Relaxed point defects in Mg4TeSe3 (R3m)

Each is one defect in a periodic cell, named by the atoms that it adds and removes. Nearby atoms may have rearranged, and its site needn't be the most stable one. Unless it was free, the lattice is the bulk crystal's, which may come from another functional.

Se in place of one Mg atom (Mg27Se22Te7, charge +1, atomic moments summing to 0.6 μB), relaxed in r2SCAN+rVV10:
56
Lattice="-10.6958 -3.7051 0 -8.5567 7.4103 0 -2.1392 -1.235 -14.0078" pbc="T T T"
Mg -15.04 -1.259 -13.877
Mg -10.602 -1.276 -13.917
Mg -6.475 -1.104 -13.898
Mg -8.649 2.439 -13.9
Mg -17.013 2.469 -13.92
Mg -12.801 2.456 -13.919
Se -10.69 -1.252 -11.395
Se -14.976 -1.245 -11.364
Se -6.422 -1.214 -11.379
Se -17.117 2.462 -11.398
Se -12.833 2.48 -11.394
Se -8.582 2.479 -11.38
Se -10.704 6.186 -11.363
Mg -10.741 -3.741 -10.597
Mg -17.123 -0.003 -10.597
Mg -12.824 0.005 -10.618
Mg -8.567 0.008 -10.587
Mg -4.234 -0.029 -10.578
Mg -14.98 3.713 -10.618
Mg -10.709 3.777 -10.593
Se -12.825 -0.009 -8.06
Se -14.976 3.701 -8.06
Se -10.684 -3.7 -8.027
Se -8.56 0.006 -8.034
Se -4.296 0.002 -8.016
Se -10.703 3.707 -8.032
Se -6.426 3.71 -8.039
Mg -12.84 -2.478 -7.286
Mg -8.544 -2.464 -7.281
Mg -14.962 1.229 -7.304
Mg -10.7 1.246 -7.286
Mg -6.424 1.245 -7.257
Mg -12.843 4.938 -7.279
Mg -8.568 4.944 -7.272
Se -12.85 -2.467 -4.7
Se -8.542 -2.461 -4.699
Se -14.949 1.223 -4.728
Se -6.421 1.239 -4.68
Se -10.693 1.257 -4.714
Se -12.86 4.922 -4.705
Se -8.564 4.937 -4.686
Mg -10.698 -1.221 -4.081
Mg -17.094 2.462 -4.073
Mg -10.722 6.169 -4.03
Mg -6.407 -1.223 -3.925
Mg -12.832 2.465 -3.931
Mg -8.553 2.468 -3.925
Mg -4.289 2.476 -3.932
Te -16.96 2.397 -1.252
Te -10.707 -1.088 -1.247
Te -10.881 6.145 -1.21
Te -6.356 -1.277 -1.118
Te -12.769 2.414 -1.119
Te -8.582 2.419 -1.122
Te -4.331 2.556 -1.122
Se -10.662 -3.679 -0.67

Se in place of one Mg atom (Mg27Se22Te7, charge -1, atomic moments summing to 0.6 μB), loosely relaxed in r2SCAN+rVV10:
56
Lattice="-10.6958 -3.7051 0 -8.5567 7.4103 0 -2.1392 -1.235 -14.0078" pbc="T T T"
Mg -6.386 -1.203 -13.992
Se -11.448 5.779 -12.553
Se -16.993 2.429 -11.556
Se -14.988 -1.357 -11.485
Se -10.67 -1.168 -11.527
Se -12.85 2.363 -11.475
Se -8.611 2.586 -11.512
Se -6.553 -1.225 -11.428
Mg -10.795 3.845 -10.775
Mg -4.245 -0.167 -10.748
Mg -12.878 -0.09 -10.688
Mg -17.097 -0.024 -10.722
Mg -8.607 0.131 -10.697
Mg -14.908 3.699 -10.713
Mg -10.287 -3.513 -10.564
Se -10.316 6.408 -10.416
Se -12.867 -0.06 -8.114
Se -8.575 0.042 -8.116
Se -4.368 -0.02 -8.081
Se -10.726 3.616 -8.107
Se -14.938 3.689 -8.127
Se -6.427 3.715 -8.145
Se -10.536 -3.628 -7.955
Mg -12.849 -2.544 -7.356
Mg -8.595 4.943 -7.38
Mg -14.982 1.224 -7.317
Mg -10.742 1.189 -7.284
Mg -6.442 1.262 -7.291
Mg -12.804 4.924 -7.297
Mg -8.418 -2.392 -7.249
Se -12.833 -2.476 -4.758
Se -8.543 4.935 -4.785
Se -8.464 -2.435 -4.711
Se -14.964 1.235 -4.738
Se -10.689 1.198 -4.713
Se -6.412 1.256 -4.717
Se -12.799 4.915 -4.718
Mg -10.658 -1.281 -3.951
Mg -17.101 2.491 -3.953
Mg -6.342 -1.209 -3.905
Mg -12.816 2.45 -3.914
Mg -8.563 2.486 -3.943
Mg -4.257 2.471 -3.92
Mg -10.664 6.174 -3.925
Te -10.567 -1.561 -1.185
Te -8.627 2.436 -1.163
Te -17.366 2.722 -1.203
Te -10.693 6.234 -1.168
Te -6.327 -1.291 -1.143
Te -12.794 2.283 -1.134
Te -4.404 2.549 -1.128
Mg -8.526 -0.091 -0.089
Mg -15.003 3.586 -0.135
Mg -6.579 3.894 -0.063
Mg -12.749 -0.262 -0.037
Mg -10.76 3.775 -0.036

Se in place of one Mg atom (Mg27Se22Te7, charge -3, atomic moments summing to 0.6 μB), relaxed in r2SCAN+rVV10:
56
Lattice="-10.6958 -3.7051 0 -8.5567 7.4103 0 -2.1392 -1.235 -14.0078" pbc="T T T"
Mg -10.699 -1.164 -14.006
Mg -10.69 6.174 -13.985
Mg -15.04 -1.229 -13.945
Mg -12.839 2.495 -13.873
Mg -8.522 2.543 -13.938
Mg -17.045 2.718 -13.744
Mg -6.614 -1.455 -13.563
Se -7.792 -3.061 -11.645
Se -17.625 1.583 -11.562
Se -10.891 -1.206 -11.462
Se -14.706 -1.104 -11.412
Se -6.215 -0.119 -11.415
Se -8.845 2.223 -11.419
Se -12.905 2.692 -11.386
Se -10.543 6.224 -11.437
Mg -10.311 -3.71 -10.81
Mg -8.6 -0.366 -10.679
Mg -6.461 2.934 -10.688
Mg -10.741 3.747 -10.686
Mg -3.92 0.165 -10.552
Mg -12.76 0.325 -10.622
Se -10.588 -3.744 -8.16
Se -8.523 -0.09 -8.06
Se -6.345 3.559 -8.108
Se -10.616 3.681 -8.067
Se -12.755 -0.011 -8.026
Se -4.127 -0.042 -7.981
Se -14.887 3.645 -8.04
Mg -8.452 4.899 -7.371
Mg -8.422 -2.582 -7.319
Mg -12.682 -2.492 -7.264
Mg -6.348 1.131 -7.306
Mg -14.933 1.236 -7.307
Mg -10.616 1.218 -7.274
Mg -12.808 4.841 -7.28
Se -12.787 -2.477 -4.674
Se -8.562 -2.493 -4.735
Se -14.953 1.195 -4.692
Se -10.677 1.246 -4.682
Se -6.396 1.237 -4.734
Se -12.778 4.929 -4.684
Se -8.541 4.95 -4.749
Mg -6.408 -1.249 -3.996
Mg -10.653 -1.23 -3.871
Mg -17.093 2.454 -3.884
Mg -8.527 2.485 -3.896
Mg -12.841 2.47 -3.831
Mg -4.258 2.455 -3.816
Mg -10.668 6.175 -3.805
Te -6.482 -1.154 -1.283
Te -10.724 -1.201 -1.114
Te -4.316 2.358 -1.058
Te -17.059 2.543 -1.14
Te -12.88 2.52 -1.054
Te -8.567 2.562 -1.137
Te -10.794 6.226 -1.012

Te in place of one Mg atom (Mg27Se21Te8, charge +2), relaxed in r2SCAN+rVV10:
56
Lattice="-10.6958 -3.7051 0 -8.5567 7.4103 0 -2.1392 -1.235 -14.0078" pbc="T T T"
Mg -15.047 -1.209 -13.903
Mg -10.57 -1.236 -13.936
Mg -6.494 -1.109 -13.928
Mg -12.834 2.419 -13.927
Mg -8.629 2.389 -13.931
Mg -17.026 2.488 -13.939
Se -14.968 -1.237 -11.391
Se -10.691 -1.243 -11.417
Se -6.424 -1.225 -11.41
Se -17.121 2.461 -11.419
Se -12.837 2.482 -11.409
Se -8.57 2.48 -11.412
Se -10.7 6.193 -11.148
Mg -17.116 -0.002 -10.602
Mg -12.823 0.007 -10.61
Mg -8.563 0.009 -10.596
Mg -14.983 3.708 -10.613
Mg -10.647 -3.679 -10.541
Mg -4.331 0.025 -10.537
Mg -10.702 3.669 -10.546
Se -12.824 -0.003 -8.061
Se -14.977 3.698 -8.064
Se -6.417 3.706 -8.055
Se -10.679 -3.696 -7.998
Se -8.559 0.011 -8.05
Se -4.301 0 -8.001
Se -10.702 3.696 -8.01
Mg -12.846 -2.467 -7.301
Mg -8.53 -2.452 -7.293
Mg -14.963 1.227 -7.308
Mg -10.696 1.231 -7.274
Mg -6.432 1.249 -7.26
Mg -12.849 4.932 -7.284
Mg -8.554 4.932 -7.296
Se -12.858 -2.46 -4.716
Se -8.529 -2.451 -4.713
Se -14.959 1.23 -4.728
Se -10.695 1.239 -4.698
Se -6.422 1.242 -4.691
Se -12.846 4.927 -4.708
Se -8.559 4.923 -4.713
Mg -17.109 2.476 -4.158
Mg -10.696 -1.245 -4.139
Mg -10.699 6.176 -4.119
Mg -6.394 -1.212 -3.955
Mg -12.835 2.467 -3.967
Mg -4.298 2.481 -3.957
Mg -8.552 2.458 -3.949
Te -10.692 -1.11 -1.251
Te -16.99 2.385 -1.288
Te -12.81 2.443 -1.159
Te -10.863 6.134 -1.247
Te -6.36 -1.271 -1.15
Te -8.604 2.434 -1.145
Te -4.304 2.547 -1.148
Te -19.231 3.705 -0.128

Te in place of one Mg atom (Mg27Se21Te8, charge +1, atomic moments summing to 0.6 μB), relaxed in r2SCAN+rVV10:
56
Lattice="-10.6958 -3.7051 0 -8.5567 7.4103 0 -2.1392 -1.235 -14.0078" pbc="T T T"
Mg -15.067 -1.246 -13.868
Mg -10.628 -1.207 -13.909
Mg -6.517 -1.148 -13.892
Mg -12.805 2.428 -13.901
Mg -8.575 2.432 -13.911
Mg -16.972 2.505 -13.916
Se -14.984 -1.242 -11.356
Se -10.693 -1.243 -11.388
Se -6.428 -1.219 -11.373
Se -17.12 2.466 -11.396
Se -12.836 2.479 -11.379
Se -8.578 2.484 -11.387
Se -10.711 6.196 -11.295
Mg -10.731 -3.727 -10.585
Mg -17.128 0.001 -10.591
Mg -12.828 0.001 -10.612
Mg -8.568 0.014 -10.585
Mg -4.257 -0.019 -10.555
Mg -14.986 3.711 -10.608
Mg -10.707 3.766 -10.584
Se -12.82 -0.017 -8.059
Se -14.982 3.695 -8.056
Se -10.68 -3.698 -8.019
Se -8.56 0.009 -8.034
Se -4.305 0.006 -7.999
Se -10.704 3.707 -8.029
Se -6.43 3.711 -8.036
Mg -12.84 -2.483 -7.281
Mg -8.542 -2.46 -7.277
Mg -14.956 1.219 -7.315
Mg -10.7 1.247 -7.289
Mg -12.851 4.935 -7.288
Mg -8.569 4.945 -7.27
Mg -6.431 1.25 -7.247
Se -12.843 -2.474 -4.699
Se -8.545 -2.461 -4.699
Se -14.933 1.206 -4.749
Se -6.425 1.242 -4.674
Se -10.69 1.267 -4.724
Se -12.878 4.916 -4.721
Se -8.56 4.942 -4.687
Mg -10.698 -1.211 -4.084
Mg -17.074 2.455 -4.102
Mg -10.733 6.157 -4.056
Mg -6.413 -1.221 -3.922
Mg -12.833 2.463 -3.936
Mg -8.554 2.476 -3.922
Mg -4.283 2.467 -3.934
Te -10.722 -0.954 -1.267
Te -16.78 2.33 -1.311
Te -11.018 6.049 -1.26
Te -6.43 -1.253 -1.118
Te -12.764 2.412 -1.122
Te -8.552 2.485 -1.119
Te -4.294 2.488 -1.128
Te -19.2 3.69 -0.669

Mg in place of one Se atom (Mg29Se20Te7, charge +4), relaxed in r2SCAN+rVV10:
56
Lattice="-10.6958 -3.7051 0 -8.5567 7.4103 0 -2.1392 -1.235 -14.0078" pbc="T T T"
Mg -10.889 -1.204 -13.959
Mg -8.563 2.477 -13.995
Mg -12.71 -4.778 -13.892
Mg -14.919 -1.425 -13.941
Mg -6.452 -1.016 -13.877
Mg -17.3 2.34 -13.924
Mg -12.633 2.374 -13.873
Se -10.714 -1.268 -11.479
Se -14.951 -1.218 -11.458
Se -8.541 2.448 -11.479
Se -6.417 -1.24 -11.391
Se -17.153 2.444 -11.44
Se -12.812 2.466 -11.386
Se -10.726 6.193 -11.404
Mg -8.585 -0.008 -10.671
Mg -15.011 3.667 -10.691
Mg -10.634 3.691 -10.662
Mg -10.708 -3.708 -10.616
Mg -17.122 -0.023 -10.646
Mg -12.809 -0.013 -10.619
Mg -4.298 0.055 -10.617
Se -10.674 -3.674 -8.079
Se -12.816 -0.05 -8.079
Se -8.605 -0.001 -8.122
Se -14.985 3.651 -8.108
Se -10.654 3.724 -8.081
Se -6.421 3.7 -8.093
Se -4.319 0.015 -8.047
Mg -12.842 4.927 -7.86
Mg -12.83 -2.516 -7.354
Mg -8.523 -2.445 -7.391
Mg -14.944 1.169 -7.376
Mg -10.725 1.246 -7.383
Mg -6.502 1.236 -7.375
Mg -8.517 4.999 -7.359
Se -8.558 -2.543 -4.784
Se -12.898 -2.411 -4.751
Se -14.92 1.134 -4.78
Se -10.587 1.253 -4.778
Se -6.539 1.298 -4.786
Se -8.483 5.062 -4.765
Mg -10.687 -1.24 -4.334
Mg -16.955 2.405 -3.991
Mg -4.416 2.396 -3.984
Mg -8.56 2.669 -3.984
Mg -7.433 -0.668 -3.577
Mg -12.768 1.329 -3.57
Mg -9.698 6.817 -3.495
Mg -12.818 4.942 -2.007
Te -10.707 -1.249 -1.411
Te -8.501 2.406 -1.223
Te -17.235 2.451 -1.223
Te -4.269 2.553 -1.216
Te -6.432 -1.245 -1.06
Te -12.821 2.453 -1.043
Te -10.696 6.192 -0.992

Mg in place of one Se atom (Mg29Se20Te7, charge -2), relaxed in r2SCAN+rVV10:
56
Lattice="-10.6958 -3.7051 0 -8.5567 7.4103 0 -2.1392 -1.235 -14.0078" pbc="T T T"
Mg -8.597 2.595 -13.973
Mg -13.032 -4.564 -13.145
Se -6.755 -1.27 -11.579
Se -10.746 -1.203 -11.485
Se -15.198 -1.01 -11.527
Se -12.808 2.255 -11.539
Se -16.891 2.606 -11.496
Mg -4.623 0.118 -11.372
Se -8.62 2.487 -11.406
Mg -10.637 -3.793 -10.964
Mg -12.938 -0.144 -10.682
Mg -17.28 0.21 -10.678
Mg -14.689 3.794 -10.695
Mg -8.7 0.041 -10.644
Mg -10.821 3.505 -10.39
Mg -2.468 -1.195 -10.265
Se -4.159 0.024 -8.353
Se -10.675 -3.742 -8.155
Se -8.457 -0.119 -8.075
Se -12.808 -0.05 -8.077
Se -14.877 3.667 -8.115
Se -6.376 3.721 -8.105
Se -10.512 3.38 -7.78
Mg -12.626 4.89 -7.593
Mg -6.312 1.219 -7.415
Mg -8.505 -2.598 -7.308
Mg -12.792 -2.511 -7.289
Mg -14.933 1.223 -7.284
Mg -8.51 4.924 -7.259
Mg -10.602 0.959 -7.13
Se -12.761 4.959 -4.9
Se -6.35 1.219 -4.827
Se -12.812 -2.521 -4.709
Se -8.521 -2.538 -4.718
Se -14.975 1.245 -4.697
Se -8.496 4.947 -4.666
Se -10.658 1.104 -4.59
Mg -6.353 -1.269 -4.039
Mg -8.504 2.441 -3.983
Mg -12.789 2.502 -4.033
Mg -4.239 2.466 -3.922
Mg -10.657 -1.353 -3.803
Mg -10.677 6.124 -3.828
Mg -17.096 2.466 -3.69
Te -6.419 -1.197 -1.272
Te -12.846 2.576 -1.265
Te -8.514 2.507 -1.205
Te -10.715 -1.234 -1.06
Te -4.318 2.565 -1.144
Te -10.572 6.288 -1.046
Te -17.301 2.667 -0.885
Mg -4.28 0.019 -0.102
Mg -12.829 0.127 -0.064
Mg -10.675 3.754 -0.079
Mg -8.546 0.045 -0.038
Mg -14.971 3.765 -0.029

Mg in place of one Se atom (Mg29Se20Te7, charge -4), relaxed in r2SCAN+rVV10:
56
Lattice="-10.6958 -3.7051 0 -8.5567 7.4103 0 -2.1392 -1.235 -14.0078" pbc="T T T"
Mg -15.06 -1.092 -13.978
Mg -21.235 2.486 -13.994
Mg -17.113 2.481 -14.005
Mg -6.506 -1.389 -13.852
Mg -12.918 2.397 -13.922
Se -10.698 -1.218 -11.477
Se -8.578 2.518 -11.501
Se -14.993 -1.207 -11.418
Se -17.096 2.478 -11.4
Se -10.661 6.222 -11.433
Se -6.453 -1.274 -11.291
Se -12.866 2.484 -11.34
Mg -10.654 -3.679 -10.596
Mg -17.132 0.019 -10.584
Mg -12.84 0.012 -10.593
Mg -8.582 0.049 -10.625
Mg -4.288 0.004 -10.642
Mg -10.708 3.743 -10.618
Mg -15.034 3.697 -9.988
Se -10.739 -3.686 -8.058
Se -4.193 0.034 -8.094
Se -8.83 0.161 -8.101
Se -6.381 3.386 -8.065
Se -10.454 3.889 -8.096
Se -12.817 -0.106 -8.048
Mg -6.499 0.905 -7.268
Mg -10.925 1.491 -7.266
Mg -8.242 4.983 -7.258
Mg -12.817 -2.503 -7.181
Mg -8.717 -2.26 -7.112
Mg -14.965 3.68 -7.146
Mg -12.573 5.026 -7.067
Mg -15.02 0.944 -7.02
Mg -6.455 -1.662 -4.825
Mg -16.72 2.637 -4.776
Mg -13.172 2.704 -4.815
Se -6.527 1.011 -4.7
Se -10.82 1.436 -4.705
Se -8.306 4.923 -4.694
Se -12.843 -2.509 -4.601
Se -8.981 -2.273 -4.495
Se -12.451 5.188 -4.461
Se -14.911 0.766 -4.401
Mg -8.556 2.452 -3.963
Mg -10.976 -0.949 -3.759
Mg -4.397 2.064 -3.708
Mg -10.297 6.22 -3.695
Te -17.07 2.519 -1.297
Te -6.401 -1.271 -1.242
Te -12.864 2.512 -1.227
Te -8.582 2.488 -1.132
Te -10.764 -1.156 -0.979
Te -4.308 2.348 -0.922
Te -10.625 6.181 -0.904
Mg -8.458 -0.018 -0.056
Mg -6.438 3.826 -0.079

Mg in place of one Se atom (Mg29Se20Te7, charge +1, atomic moments summing to 0.3 μB), loosely relaxed in r2SCAN+rVV10:
56
Lattice="-10.6958 -3.7051 0 -8.5567 7.4103 0 -2.1392 -1.235 -14.0078" pbc="T T T"
Mg -14.976 -1.3 -13.986
Mg -10.804 -1.154 -13.949
Mg -17.153 2.453 -13.924
Se -14.96 -1.236 -11.46
Se -6.392 -1.243 -11.468
Se -12.838 2.493 -11.493
Se -8.541 2.467 -11.476
Se -10.703 6.166 -11.503
Se -10.697 -1.232 -11.428
Se -17.066 2.493 -11.389
Mg -10.7 -3.718 -10.661
Mg -17.102 -0.004 -10.665
Mg -12.834 0.027 -10.666
Mg -8.535 0.005 -10.669
Mg -10.684 3.698 -10.685
Mg -4.265 -0.003 -10.649
Mg -14.914 3.738 -10.553
Se -10.682 -3.717 -8.105
Se -12.823 0.031 -8.115
Se -8.529 -0.014 -8.106
Se -4.255 0.017 -8.099
Se -10.637 3.68 -8.134
Se -6.368 3.696 -8.113
Se -14.835 3.779 -7.958
Mg -8.534 -2.484 -7.328
Mg -12.818 -2.435 -7.345
Mg -10.667 1.228 -7.339
Mg -6.396 1.232 -7.322
Mg -14.955 1.259 -7.316
Mg -8.505 4.914 -7.337
Mg -12.613 5.027 -7.13
Se -12.873 -2.477 -4.782
Se -8.682 -2.492 -4.756
Se -10.757 1.278 -4.758
Se -8.504 4.88 -4.771
Se -15.023 1.206 -4.746
Se -6.421 1.16 -4.739
Mg -10.801 6.043 -4.52
Mg -12.929 2.494 -4.092
Mg -6.604 -1.286 -3.979
Mg -10.791 -1.206 -3.981
Mg -8.564 2.434 -3.983
Mg -4.294 2.433 -3.973
Mg -17.135 2.465 -3.94
Mg -12.936 4.945 -2.424
Te -10.695 6.186 -1.386
Te -10.702 -1.224 -1.184
Te -12.845 2.456 -1.159
Te -8.561 2.478 -1.184
Te -4.28 2.481 -1.18
Te -6.468 -1.194 -1.072
Te -17.111 2.472 -1.146
Mg -10.682 -3.687 -0.036
Mg -4.214 0.043 -0.002
Mg -6.418 3.698 -0.015
Mg -10.656 3.752 -0.029

Mg in place of one Se atom (Mg29Se20Te7, charge -1, atomic moments summing to 0.3 μB), loosely relaxed in r2SCAN+rVV10:
56
Lattice="-10.6958 -3.7051 0 -8.5567 7.4103 0 -2.1392 -1.235 -14.0078" pbc="T T T"
Mg -2.458 -0.923 -13.311
Se -6.642 -1.319 -11.536
Se -10.753 -1.213 -11.486
Se -15.121 -0.949 -11.531
Se -12.737 2.376 -11.493
Se -8.484 2.356 -11.457
Se -16.938 2.566 -11.498
Mg -4.58 0.204 -11.439
Mg -10.54 -3.721 -10.774
Mg -12.891 -0.047 -10.658
Mg -17.247 0.166 -10.664
Mg -14.781 3.708 -10.676
Mg -8.645 -0.067 -10.643
Mg -10.578 3.515 -10.557
Mg -2.393 -1.15 -10.344
Se -4.121 -0.098 -8.405
Se -10.636 -3.726 -8.093
Se -8.499 -0.087 -8.072
Se -12.842 -0.043 -8.068
Se -14.908 3.665 -8.096
Se -6.389 3.682 -8.099
Se -10.614 3.516 -7.93
Mg -6.304 1.167 -7.445
Mg -12.743 4.885 -7.362
Mg -12.798 -2.52 -7.316
Mg -8.52 4.914 -7.268
Mg -8.498 -2.55 -7.246
Mg -10.655 1.07 -7.196
Mg -14.969 1.217 -7.244
Se -6.347 1.204 -4.851
Se -12.791 4.951 -4.783
Se -12.828 -2.514 -4.742
Se -8.533 -2.527 -4.677
Se -15.004 1.248 -4.659
Se -10.67 1.152 -4.65
Se -8.508 4.936 -4.683
Mg -6.387 -1.247 -3.979
Mg -8.5 2.434 -3.99
Mg -12.809 2.474 -3.981
Mg -10.682 -1.312 -3.856
Mg -4.251 2.455 -3.923
Mg -10.665 6.143 -3.859
Mg -17.132 2.472 -3.674
Te -6.446 -1.199 -1.224
Te -8.53 2.501 -1.213
Te -12.846 2.585 -1.225
Te -10.724 -1.226 -1.104
Te -4.294 2.53 -1.144
Te -10.623 6.262 -1.094
Te -17.338 2.65 -0.842
Mg -4.295 -0.007 -0.08
Mg -12.823 0.131 -0.076
Mg -10.666 3.761 -0.054
Mg -8.576 0.047 -0.047
Mg -14.998 3.752 -0.039
Mg -6.437 3.788 -0.008

Mg in place of one Se atom (Mg29Se20Te7, charge -3, atomic moments summing to 0.2 μB), loosely relaxed in r2SCAN+rVV10:
56
Lattice="-10.6958 -3.7051 0 -8.5567 7.4103 0 -2.1392 -1.235 -14.0078" pbc="T T T"
Mg -21.248 2.439 -13.966
Mg -6.503 -1.355 -13.907
Mg -15.081 -1.157 -13.912
Se -12.772 2.412 -11.464
Se -10.646 -1.265 -11.438
Se -6.372 -1.295 -11.357
Se -14.971 -1.213 -11.37
Se -8.549 2.437 -11.447
Se -17.06 2.457 -11.443
Se -10.632 6.169 -11.401
Mg -10.599 -3.72 -10.586
Mg -17.128 0.018 -10.609
Mg -12.785 -0.02 -10.602
Mg -8.508 -0.044 -10.603
Mg -4.246 -0.012 -10.643
Mg -10.68 3.687 -10.618
Mg -14.851 3.59 -10.206
Se -8.758 0.119 -8.065
Se -4.208 0.144 -8.096
Se -6.463 3.511 -8.08
Se -10.632 3.835 -8.073
Se -10.811 -3.683 -8.037
Se -12.814 0.002 -8.042
Mg -15.177 3.831 -7.417
Mg -6.484 1.062 -7.293
Mg -8.445 4.965 -7.277
Mg -12.842 -2.403 -7.183
Mg -15.061 1.085 -7.163
Mg -10.807 1.417 -7.249
Mg -12.751 5.121 -7.165
Mg -8.926 -2.232 -6.919
Mg -6.471 -1.59 -4.967
Mg -16.816 2.636 -4.931
Se -6.46 1.081 -4.727
Se -10.717 1.308 -4.672
Se -8.39 4.928 -4.719
Se -12.865 -2.498 -4.598
Se -14.857 0.954 -4.522
Se -12.562 4.992 -4.537
Se -8.913 -2.31 -4.333
Mg -12.877 2.513 -3.953
Mg -8.499 2.458 -3.956
Mg -4.372 2.239 -3.76
Mg -10.444 6.178 -3.777
Mg -10.943 -1.044 -3.64
Te -6.39 -1.255 -1.275
Te -17.093 2.483 -1.284
Te -8.538 2.454 -1.155
Te -12.878 2.499 -1.124
Te -4.317 2.388 -0.978
Te -10.645 6.21 -0.995
Te -10.758 -1.169 -0.874
Mg -8.421 -0.03 -0.01
Mg -10.69 3.671 -0.014
Mg -15.061 3.764 -0.015
Mg -6.443 3.816 -0.013

Mg in place of one Te atom (Mg29Se21Te6, charge +2), relaxed in r2SCAN+rVV10:
56
Lattice="-10.6958 -3.7051 0 -8.5567 7.4103 0 -2.1392 -1.235 -14.0078" pbc="T T T"
Mg -6.096 -1.367 -14.006
Mg -17.245 2.494 -13.961
Mg -10.715 -1.265 -13.945
Mg -14.885 -1.141 -13.927
Mg -8.535 2.329 -13.942
Se -10.745 6.137 -11.464
Se -10.698 -1.263 -11.368
Se -14.933 -1.243 -11.353
Se -6.346 -1.248 -11.421
Se -8.573 2.447 -11.358
Se -17.176 2.457 -11.376
Se -12.833 2.57 -11.434
Mg -12.809 0.076 -10.68
Mg -10.77 -3.739 -10.602
Mg -17.104 -0.027 -10.637
Mg -8.528 -0.036 -10.628
Mg -15.02 3.701 -10.635
Mg -10.689 3.732 -10.551
Mg -4.238 -0.017 -10.549
Se -12.786 0.183 -8.076
Se -8.547 -0.014 -8.031
Se -6.303 3.582 -8.039
Se -15.145 3.664 -8.044
Se -10.842 -3.777 -7.912
Se -4.153 -0.081 -7.878
Se -10.692 3.854 -7.88
Mg -8.66 -2.453 -7.174
Mg -12.835 -2.179 -7.244
Mg -6.396 1.142 -7.158
Mg -14.972 1.235 -7.184
Mg -10.62 1.3 -7.178
Mg -13.079 4.797 -7.207
Mg -8.32 4.811 -7.219
Mg -10.703 6.189 -6
Se -12.826 -2.63 -4.593
Se -8.506 -2.471 -4.62
Se -14.958 1.241 -4.621
Se -10.711 1.205 -4.625
Se -6.439 1.284 -4.607
Se -12.687 5.038 -4.566
Se -8.71 5.036 -4.577
Mg -10.653 -1.264 -3.818
Mg -6.4 -1.175 -3.79
Mg -17.105 2.481 -3.812
Mg -12.811 2.474 -3.788
Mg -8.609 2.472 -3.795
Mg -4.28 2.472 -3.806
Mg -10.674 6.203 -2.831
Te -10.722 -1.358 -1.054
Te -6.309 -1.162 -1.019
Te -17.231 2.368 -1.049
Te -4.142 2.411 -1.034
Te -8.689 2.516 -1.025
Te -12.81 2.62 -1.013
Mg -10.702 4.089 -0.012
Mg -8.846 7.203 -0.045

Mg in place of one Te atom (Mg29Se21Te6, charge +4), loosely relaxed in r2SCAN+rVV10:
56
Lattice="-10.6958 -3.7051 0 -8.5567 7.4103 0 -2.1392 -1.235 -14.0078" pbc="T T T"
Mg -10.599 -1.232 -13.945
Mg -14.981 -1.112 -13.932
Mg -17.126 2.383 -13.943
Mg -12.791 2.089 -13.788
Mg -8.692 2.496 -13.84
Mg -6.947 -1.02 -13.669
Mg -12.252 -4.706 -13.637
Se -10.712 -1.298 -11.421
Se -14.944 -1.24 -11.426
Se -17.178 2.424 -11.417
Se -8.542 2.397 -11.353
Se -12.813 2.497 -11.353
Se -6.416 -1.252 -11.293
Se -10.704 6.163 -11.271
Mg -17.091 -0.035 -10.607
Mg -12.819 0.003 -10.588
Mg -4.284 0.035 -10.552
Mg -15.035 3.639 -10.636
Mg -10.676 -3.728 -10.469
Mg -8.608 -0.054 -10.503
Mg -10.647 3.675 -10.525
Se -6.348 3.616 -8.07
Se -15.047 3.652 -8.099
Se -12.816 0.038 -8.04
Se -8.591 -0.037 -7.984
Se -4.255 -0.043 -7.983
Se -10.684 3.742 -7.973
Se -10.722 -3.751 -7.913
Mg -12.844 -2.407 -7.459
Mg -8.551 -2.495 -7.252
Mg -14.981 1.225 -7.288
Mg -6.434 1.172 -7.287
Mg -10.68 1.266 -7.264
Mg -8.432 4.835 -7.306
Mg -12.942 4.85 -7.341
Mg -10.682 6.064 -4.985
Se -12.842 -2.462 -4.651
Se -8.482 -2.492 -4.686
Se -6.48 1.215 -4.714
Se -14.966 1.276 -4.709
Se -10.715 1.255 -4.696
Se -12.874 4.922 -4.739
Se -8.499 4.913 -4.707
Mg -10.523 -1.173 -4.11
Mg -4.459 2.557 -4.111
Mg -17.096 2.483 -3.967
Mg -12.826 2.474 -3.957
Mg -8.591 2.46 -3.967
Mg -6.391 -1.208 -3.947
Mg -2.16 1.153 -2.162
Te -10.722 -1.282 -1.174
Te -17.157 2.376 -1.154
Te -8.539 2.435 -1.155
Te -4.284 2.451 -1.165
Te -12.808 2.554 -1.16
Te -6.383 -1.326 -1.136
